Relaxed crystal structures

CdCO3 (R-3c), relaxed in r2SCAN+rVV10:
{"group": "R-3c", "cell": {"a": 4.936, "c": 16.11}, "sites": [["Cd", "6b", 0, 0, 0], ["C", "6a", 0, 0, 0.25], ["O", "18e", 0.2605, 0, 0.25]]}

Li2CO3 (C2/c), relaxed in r2SCAN+rVV10:
{"group": "C2/c", "cell": {"a": 8.318, "b": 4.962, "c": 6.045, "beta": 114.51}, "sites": [["Li", "8f", 0.1962, 0.4461, 0.8341], ["C", "4e", 0, 0.0669, 0.25], ["O", "4e", 0, 0.3234, 0.25], ["O", "8f", 0.1467, 0.9359, 0.3124]]}

CdCN2 (R-3m), relaxed in r2SCAN+rVV10:
{"group": "R-3m", "cell": {"a": 3.523, "c": 14.554}, "sites": [["Cd", "3a", 0, 0, 0], ["C", "3b", 0, 0, 0.5], ["N", "6c", 0, 0, 0.4156]]}

Ti2CO2 (P-3m1), relaxed in r2SCAN+rVV10:
{"group": "P-3m1", "cell": {"a": 3.02, "c": 6.825}, "sites": [["C", "1a", 0, 0, 0], ["Ti", "2d", "1/3", "2/3", 0.191], ["O", "2d", "1/3", "2/3", 0.6789]]}

CdC6I2 (R-3m), relaxed in r2SCAN+rVV10:
{"group": "R-3m", "cell": {"a": 4.251, "c": 31.844}, "sites": [["Cd", "3a", 0, 0, 0], ["C", "18g", 0.3334, 0, 0.5], ["I", "6c", 0, 0, 0.3873]]}

BeCO3 (R3c), relaxed in r2SCAN+rVV10:
{"group": "R3c", "cell": {"a": 4.464, "c": 16.87}, "sites": [["Be", "6a", 0, 0, 0.9175], ["C", "6a", 0, 0, 0.2435], ["O", "18b", 0.2969, 0.0223, 0.2441]]}

BeCO3 (P21/c), relaxed in r2SCAN+rVV10:
{"group": "P2_1/c", "cell": {"a": 5.72, "b": 4.392, "c": 7.412, "beta": 100.61}, "sites": [["Be", "4e", 0.1579, 0.5798, 0.2733], ["C", "4e", 0.2318, 0.0975, 0.4664], ["O", "4e", 0.1156, 0.9393, 0.3233], ["O", "4e", 0.2457, 0.3805, 0.4505], ["O", "4e", 0.3127, 0.9589, 0.6141]]}

BeC2O4 (I4/mcm), relaxed in r2SCAN+rVV10:
{"group": "I4/mcm", "cell": {"a": 5.917, "c": 8.886}, "sites": [["Be", "4b", 0, 0.5, 0.25], ["C", "8h", 0.0899, 0.5899, 0], ["O", "16l", 0.1525, 0.6525, 0.1281]]}

Na2C2O4 (P21/c), relaxed in r2SCAN+rVV10:
{"group": "P2_1/c", "cell": {"a": 3.391, "b": 5.235, "c": 10.256, "beta": 91.75}, "sites": [["Na", "4e", 0.303, 0.0569, 0.3556], ["C", "4e", 0.1144, 0.0427, 0.0643], ["O", "4e", 0.1737, 0.876, 0.1508], ["O", "4e", 0.2228, 0.2715, 0.071]]}

Li2CO3 (C2/m), relaxed in r2SCAN+rVV10:
{"group": "C2/m", "cell": {"a": 4.975, "b": 8.588, "c": 5.583, "beta": 95.19}, "sites": [["Li", "8j", 0.3453, 0.1617, 0.1944], ["C", "4i", 0.8549, 0, 0.2236], ["O", "4i", 0.1109, 0, 0.2637], ["O", "8j", 0.7236, 0.1298, 0.1985]]}

Li2CO3 (C2), relaxed in r2SCAN+rVV10:
{"group": "C2", "cell": {"a": 8.493, "b": 4.865, "c": 8.658, "beta": 101.45}, "sites": [["C", "2a", 0, 0.933, 0], ["O", "2a", 0, 0.6715, 0], ["O", "4c", 0.1344, 0.0658, 0.0326], ["Li", "4c", 0.183, 0.4501, 0.0551], ["C", "4c", 0.8979, 0.0775, 0.3244], ["O", "4c", 0.8959, 0.3397, 0.3393], ["O", "4c", 0.03, 0.9464, 0.3385], ["O", "4c", 0.762, 0.9458, 0.291], ["Li", "4c", 0.0767, 0.5677, 0.3627], ["Li", "4c", 0.7158, 0.561, 0.2666]]}

Li2CO3 (Imm2), relaxed in r2SCAN+rVV10:
{"group": "Imm2", "cell": {"a": 3.123, "b": 7.547, "c": 4.881}, "sites": [["Li", "4d", 0, 0.2025, 0], ["C", "2a", 0, 0, 0.4826], ["O", "2a", 0, 0, 0.222], ["O", "4d", 0, 0.1491, 0.6137]]}

Li2CO3 (Cm), relaxed in r2SCAN+rVV10:
{"group": "Cm", "cell": {"a": 5.528, "b": 7.543, "c": 3.117, "beta": 118.96}, "sites": [["Li", "4b", 0.996, 0.2019, 0.022], ["C", "2a", 0.479, 0, 0.4717], ["O", "2a", 0.2236, 0, 0.1521], ["O", "4b", 0.6079, 0.149, 0.6292]]}

Li2CO3 (Cm), relaxed in r2SCAN+rVV10:
{"group": "Cm", "cell": {"a": 4.964, "b": 8.326, "c": 3.07, "beta": 119.79}, "sites": [["Li", "4b", 0.548, 0.1667, 0.162], ["C", "2a", -0.0201, 0, -0.0452], ["O", "2a", 0.2543, 0, 0.0278], ["O", "4b", 0.8343, 0.134, 0.9093]]}

Li2CO3 (C2/c), relaxed in r2SCAN+rVV10:
{"group": "C2/c", "cell": {"a": 8.405, "b": 4.848, "c": 5.719, "beta": 85.86}, "sites": [["Li", "8f", 0.1576, 0.3396, 0.3399], ["C", "4e", 0, 0.8282, 0.25], ["O", "4e", 0, 0.0898, 0.25], ["O", "8f", 0.1294, 0.6913, 0.1926]]}

Li2CO3 (C2), relaxed in r2SCAN+rVV10:
{"group": "C2", "cell": {"a": 8.263, "b": 4.933, "c": 9.156, "beta": 113.58}, "sites": [["Li", "4c", 0.194, 0, 0.7289], ["Li", "4c", 0.1977, 0.9003, 0.0594], ["Li", "4c", 0.203, 0.0009, 0.3945], ["C", "2a", 0, 0.3863, 0], ["C", "4c", 0.0055, 0.5155, 0.3303], ["O", "2a", 0, 0.1284, 0], ["O", "4c", 0.0037, 0.7733, 0.3234], ["O", "4c", 0.1408, 0.3827, 0.7102], ["O", "4c", 0.1472, 0.5176, 0.0431], ["O", "4c", 0.1546, 0.387, 0.3789]]}
